Relaxed point defects in Sn3GeO8 (Immm)

Each is one defect in a periodic cell, named by the atoms that it adds and removes. Nearby atoms may have rearranged, and its site needn't be the most stable one. Unless it was free, the lattice is the bulk crystal's, which may come from another functional.

One interstitial Co atom (CoGe8O64Sn24, charge +3), loosely relaxed in r2SCAN:
97
Lattice="6.2383 6.609 -6.6272 6.2383 6.609 6.6272 6.2383 -6.609 -6.6272" pbc="T T T"
Sn 10.908 -0.003 -9.963
Sn 9.335 -3.258 -9.89
O 12.494 1.311 -9.903
Ge 12.502 3.185 -9.877
Sn 9.317 3.253 -9.828
O 11.032 3.302 -8.693
O 13.913 3.39 -8.682
O 7.915 -0.075 -7.901
O 10.808 -0.01 -7.888
O 6.323 -4.643 -6.66
O 9.34 1.957 -6.662
O 12.5 2.002 -6.659
Ge 15.583 6.555 -6.654
Sn 7.793 -3.26 -6.574
O 9.359 -1.957 -6.599
Ge 9.373 0 -6.636
Sn 12.464 0.003 -6.644
O 6.251 2.029 -6.629
Sn 7.806 3.333 -6.587
Sn 10.922 3.283 -6.604
Sn 14.015 3.351 -6.602
O 6.229 4.601 -6.578
O 9.379 4.646 -6.598
O 12.448 4.616 -6.594
O 15.606 4.649 -6.621
Ge 9.348 6.612 -6.589
Sn 12.489 6.616 -6.589
O 6.008 -1.979 -6.357
O 7.883 -0.012 -5.418
O 10.811 0.033 -5.394
O 7.892 6.605 -5.392
O 14.157 6.594 -5.398
O 10.806 6.658 -5.373
O 17.058 6.665 -5.412
Co 4.677 -1.65 -4.965
O 4.767 -3.447 -4.571
O 11.025 3.263 -4.557
O 7.67 -3.303 -4.524
O 4.773 3.257 -4.517
O 7.674 3.327 -4.532
O 13.939 3.315 -4.538
O 6.028 -1.331 -3.573
Sn 7.805 -0.025 -3.36
O 15.602 5.319 -3.351
O 9.362 -1.301 -3.345
Sn 10.914 0.028 -3.336
O 9.337 1.307 -3.315
O 12.501 1.348 -3.294
O 6.325 1.397 -3.256
Sn 9.343 3.306 -3.342
Ge 12.483 3.309 -3.34
Ge 6.248 3.365 -3.275
O 6.226 5.272 -3.308
O 9.384 5.305 -3.335
O 12.452 5.276 -3.333
Sn 7.817 6.57 -3.327
Sn 10.908 6.638 -3.326
Sn 14.027 6.588 -3.343
O 9.331 7.919 -3.27
O 15.58 7.892 -3.299
O 12.491 7.964 -3.266
Sn 9.367 9.919 -3.284
Ge 12.458 9.921 -3.293
Sn 4.686 0.294 -3.137
O 11.02 3.322 -2.113
O 4.784 3.263 -2.044
O 7.734 3.399 -2.017
O 13.882 3.412 -2.016
O 11.024 9.932 -2.041
O 13.916 9.995 -2.029
O 1.711 -0.099 -1.286
O 7.86 -0.088 -1.285
O 10.809 0.052 -1.258
O 4.573 -0.007 -1.189
O 7.919 6.531 -1.247
O 10.8 6.619 -1.237
Sn 10.907 3.016 -0.166
Ge 9.33 6.735 -0.053
Sn 12.514 6.668 -0.102
O 9.267 1.916 -0.046
O 3.092 1.965 -0.007
O 6.256 2.006 0.013
Sn 4.68 3.284 0.034
O 6.231 4.614 0.043
O 9.337 8.609 -0.027
Sn 10.922 9.922 0.034
Sn 7.787 3.337 0.058
O 9.565 4.644 0.271
O 7.923 6.615 1.222
O 10.827 6.757 1.269
O 4.781 3.279 2.092
O 7.71 3.323 2.115
O 9.584 5.291 3.056
O 6.235 5.269 3.296
Sn 7.799 6.574 3.272
O 9.272 7.954 3.357
Sn 6.258 6.569 6.588

One interstitial Co atom (CoGe8O64Sn24, charge +1, atomic moments summing to 2 μB), loosely relaxed in r2SCAN:
97
Lattice="6.2383 6.609 -6.6272 6.2383 6.609 6.6272 6.2383 -6.609 -6.6272" pbc="T T T"
Sn 10.918 0.006 -9.95
O 12.476 1.352 -9.952
Sn 9.34 -3.264 -9.871
O 9.357 -1.284 -9.921
Sn 9.356 3.278 -9.926
Ge 12.487 3.273 -9.931
O 11.028 3.315 -8.691
O 13.955 3.26 -8.689
O 7.922 0.03 -7.894
O 10.816 0.006 -7.879
O 6.295 4.638 -6.675
O 15.557 4.687 -6.665
O 6.243 -4.602 -6.613
Sn 7.807 -3.317 -6.617
O 9.355 -1.956 -6.643
Ge 9.371 0 -6.631
O 6.175 2.004 -6.56
O 9.369 1.955 -6.616
O 12.476 1.99 -6.611
Sn 7.806 3.284 -6.616
Sn 10.93 3.31 -6.621
Sn 14.038 3.274 -6.616
O 9.355 4.646 -6.629
O 12.499 4.599 -6.632
Ge 9.355 6.602 -6.599
Sn 12.499 6.597 -6.596
O 7.896 0.005 -5.403
O 10.815 -0.018 -5.387
O 7.903 6.614 -5.384
O 10.818 6.589 -5.375
O 14.162 6.617 -5.385
O 17.067 6.587 -5.394
Co 4.687 1.652 -4.974
O 4.783 -3.281 -4.553
O 7.688 -3.312 -4.562
O 11.034 3.324 -4.56
O 7.692 3.327 -4.547
O 13.955 3.301 -4.543
O 4.817 3.52 -4.539
O 3.197 1.302 -3.383
O 6.189 1.346 -3.366
Sn 9.351 -3.292 -3.349
O 6.293 -1.381 -3.282
O 3.079 -1.332 -3.272
O 9.351 -1.294 -3.314
Sn 7.812 0.032 -3.329
Sn 10.92 -0.005 -3.326
O 9.374 1.316 -3.335
O 12.48 1.35 -3.331
Sn 9.377 3.314 -3.316
Ge 12.478 3.306 -3.317
Ge 6.282 3.411 -3.254
O 6.268 5.308 -3.261
O 9.355 5.314 -3.301
O 12.494 5.262 -3.306
Sn 7.823 6.647 -3.326
Sn 10.924 6.602 -3.328
Sn 14.042 6.622 -3.33
O 9.384 7.926 -3.329
O 15.606 7.908 -3.335
O 12.476 7.957 -3.333
Sn 4.692 -0.177 -3.176
O 4.795 3.314 -2.059
O 7.714 3.284 -2.057
O 11.034 3.301 -2.068
O 13.927 3.277 -2.052
O 11.03 9.926 -2.127
O 13.919 9.868 -2.062
O 1.692 0.046 -1.259
O 7.895 0.046 -1.257
O 10.822 -0.01 -1.256
O 7.897 6.631 -1.264
O 10.817 6.602 -1.262
O 4.582 -0.014 -1.193
O 9.343 4.606 -0.064
Ge 9.33 6.503 -0.068
Sn 12.509 6.569 -0.073
Sn 10.92 10.093 -0.144
Ge 9.363 0.033 -0.016
Sn 12.493 0.028 -0.022
O 3.135 1.958 0.012
O 6.227 1.988 0.01
O 9.373 1.954 0.005
Sn 4.687 3.312 0.009
Sn 7.788 3.267 0.006
Sn 10.932 3.3 0.003
O 6.256 4.601 -0.018
O 12.493 4.59 -0.025
Sn 6.234 6.601 -0.004
O 9.424 8.569 0.047
O 10.793 6.391 1.217
O 7.92 6.588 1.226
O 4.793 3.327 2.055
O 7.709 3.302 2.063
Ge 6.257 3.312 3.279
O 6.256 5.269 3.31
Sn 7.805 6.631 3.295

One interstitial Co atom (CoGe8O64Sn24, charge +2, atomic moments summing to 2.9 μB), loosely relaxed in r2SCAN:
97
Lattice="6.2383 6.609 -6.6272 6.2383 6.609 6.6272 6.2383 -6.609 -6.6272" pbc="T T T"
Sn 10.92 -0.002 -9.959
O 12.472 1.344 -9.951
O 9.349 -1.281 -9.924
Sn 9.351 3.27 -9.918
Ge 12.491 3.261 -9.923
Sn 9.328 -3.256 -9.849
O 13.962 3.237 -8.679
O 11.028 3.336 -8.687
O 10.818 0.009 -7.885
O 7.929 0.052 -7.903
O 9.352 -1.96 -6.661
O 6.313 4.644 -6.675
O 15.533 4.695 -6.676
O 6.236 -4.599 -6.6
Sn 7.81 -3.328 -6.606
O 6.262 -2.023 -6.65
Ge 9.377 0.001 -6.637
O 9.368 1.958 -6.611
O 12.474 1.995 -6.601
Sn 7.796 3.262 -6.605
Sn 10.926 3.32 -6.612
Sn 14.042 3.265 -6.603
O 9.34 4.642 -6.632
O 12.506 4.599 -6.629
Ge 9.353 6.601 -6.596
Sn 12.5 6.599 -6.594
O 7.894 0.01 -5.415
O 10.817 -0.029 -5.394
O 7.901 6.615 -5.386
O 10.815 6.573 -5.375
O 14.164 6.625 -5.392
O 17.066 6.572 -5.406
Co 4.686 1.653 -4.973
O 7.685 -3.319 -4.555
O 11.032 3.335 -4.553
O 4.794 3.51 -4.565
O 4.784 -3.266 -4.541
O 7.68 3.312 -4.54
O 13.956 3.296 -4.532
Sn 9.35 -3.293 -3.354
O 3.261 1.303 -3.441
O 6.138 1.323 -3.428
O 6.317 -1.39 -3.271
O 9.345 -1.293 -3.318
Sn 7.807 0.041 -3.344
Sn 10.925 -0.014 -3.334
O 9.376 1.311 -3.346
O 12.482 1.348 -3.336
Sn 9.374 3.311 -3.309
Ge 12.472 3.305 -3.311
Ge 6.272 3.41 -3.257
O 6.271 5.303 -3.263
O 9.348 5.31 -3.286
O 12.497 5.265 -3.286
Sn 7.823 6.649 -3.326
Sn 10.921 6.596 -3.329
Sn 14.038 6.634 -3.341
O 9.388 7.924 -3.333
O 15.613 7.904 -3.347
O 12.468 7.956 -3.336
Sn 4.697 -0.24 -3.152
O 4.796 3.31 -2.068
O 7.697 3.252 -2.064
O 11.032 3.297 -2.062
O 13.909 9.843 -2.051
O 11.03 9.927 -2.134
O 13.921 3.253 -2.044
O 10.821 -0.03 -1.26
O 1.702 0.071 -1.269
O 7.888 0.069 -1.268
O 10.815 6.604 -1.252
O 7.914 6.662 -1.256
O 4.581 -0.013 -1.186
Sn 10.916 10.154 -0.168
O 9.34 4.612 -0.058
Ge 9.339 6.504 -0.063
Sn 12.522 6.561 -0.098
Ge 9.359 0.045 -0.024
Sn 12.498 0.035 -0.029
O 3.143 1.959 0.016
O 6.223 1.99 0.014
O 9.377 1.962 0.004
Sn 4.691 3.318 0.009
Sn 7.787 3.265 0.006
Sn 10.93 3.308 0.012
O 6.263 4.605 -0.034
Sn 6.236 6.604 -0.01
O 9.474 8.59 0.109
O 12.351 8.611 0.121
O 10.816 6.405 1.245
O 7.931 6.602 1.22
O 4.796 3.341 2.055
O 7.711 3.3 2.066
Ge 6.259 3.313 3.275
O 6.272 5.273 3.313
Sn 7.815 6.653 3.285
O 9.298 5.271 3.355

One interstitial Co atom (CoGe8O64Sn24, charge +4, atomic moments summing to 0.9 μB), loosely relaxed in r2SCAN:
97
Lattice="6.2383 6.609 -6.6272 6.2383 6.609 6.6272 6.2383 -6.609 -6.6272" pbc="T T T"
Sn 10.917 0.013 -9.976
O 12.474 1.342 -9.94
Ge 12.496 3.243 -9.913
Sn 9.343 3.259 -9.901
Sn 9.32 -3.241 -9.831
O 11.03 3.361 -8.681
O 13.983 3.215 -8.65
O 10.816 0.017 -7.899
O 7.927 0.076 -7.911
O 9.352 -1.95 -6.672
Sn 12.472 0.004 -6.656
O 6.336 4.648 -6.661
O 15.506 4.701 -6.681
O 6.241 -4.596 -6.591
Sn 7.816 -3.328 -6.592
O 6.258 -2.028 -6.63
Ge 9.385 0.007 -6.648
O 9.366 1.963 -6.609
O 12.48 2.002 -6.595
Sn 7.811 3.276 -6.582
Sn 10.927 3.328 -6.603
Sn 14.026 3.288 -6.577
O 12.496 4.614 -6.622
O 9.346 4.656 -6.641
Ge 9.356 6.616 -6.598
Sn 12.497 6.613 -6.597
O 6.001 1.977 -6.345
O 7.893 0.018 -5.427
O 10.82 -0.022 -5.403
O 7.903 6.62 -5.402
O 10.814 6.576 -5.383
O 14.163 6.631 -5.408
O 17.067 6.559 -5.423
Co 4.687 1.652 -4.973
O 4.774 3.442 -4.585
O 4.782 -3.254 -4.524
O 7.686 -3.326 -4.539
O 7.678 3.304 -4.534
O 11.03 3.328 -4.544
O 13.956 3.288 -4.52
O 6.021 1.335 -3.607
Sn 9.352 -3.307 -3.35
Sn 7.825 0.018 -3.37
O 9.37 1.304 -3.352
Sn 14.035 6.633 -3.355
O 15.607 7.902 -3.356
O 6.344 -1.396 -3.266
O 9.354 -1.309 -3.326
Sn 10.922 -0.022 -3.344
O 12.484 1.343 -3.338
Sn 9.378 3.301 -3.291
Ge 12.465 3.299 -3.299
Ge 6.279 3.444 -3.256
O 6.262 5.307 -3.292
O 9.342 5.302 -3.279
O 12.498 5.256 -3.275
O 15.592 5.333 -3.317
Sn 10.918 6.584 -3.334
Sn 7.826 6.653 -3.338
O 9.394 7.915 -3.337
O 12.461 7.945 -3.334
Sn 4.697 -0.314 -3.141
O 7.683 3.226 -2.064
O 4.805 3.312 -2.082
O 11.029 9.895 -2.118
O 13.922 3.229 -2.036
O 11.033 3.288 -2.048
O 13.889 9.813 -2.021
O 10.818 -0.055 -1.266
O 1.722 0.102 -1.299
O 7.866 0.09 -1.297
O 7.928 6.689 -1.256
O 4.581 0.02 -1.201
O 10.807 6.602 -1.239
Sn 10.914 10.227 -0.179
Ge 9.333 6.472 -0.064
Sn 12.53 6.546 -0.116
Sn 12.506 0.046 -0.046
Ge 9.353 0.063 -0.034
O 3.151 1.97 0.014
O 6.217 2 0.017
O 9.375 1.963 -0.007
Sn 4.692 3.331 0.014
Sn 7.786 3.262 0.019
Sn 10.931 3.293 0.029
O 6.269 4.613 -0.041
O 9.349 4.609 -0.028
O 9.591 8.577 0.288
O 7.933 6.61 1.214
O 10.837 6.471 1.266
O 4.798 3.339 2.063
O 7.708 3.296 2.083
O 9.611 7.938 3.026
Ge 6.255 3.299 3.279
O 6.266 5.26 3.322
O 9.275 5.266 3.342
Sn 7.801 6.64 3.263
